Relaxed crystal structures

BiSb2Te3 (P-3m1), relaxed in LDA:
{"group": "P-3m1", "cell": {"a": 4.303, "c": 23.343}, "sites": [["Bi", "2c", 0, 0, 0.1289], ["Sb", "2d", "1/3", "2/3", 0.2975], ["Sb", "2d", "1/3", "2/3", 0.5326], ["Te", "2c", 0, 0, 0.3691], ["Te", "2d", "1/3", "2/3", 0.0541], ["Te", "2d", "1/3", "2/3", 0.7842]]}
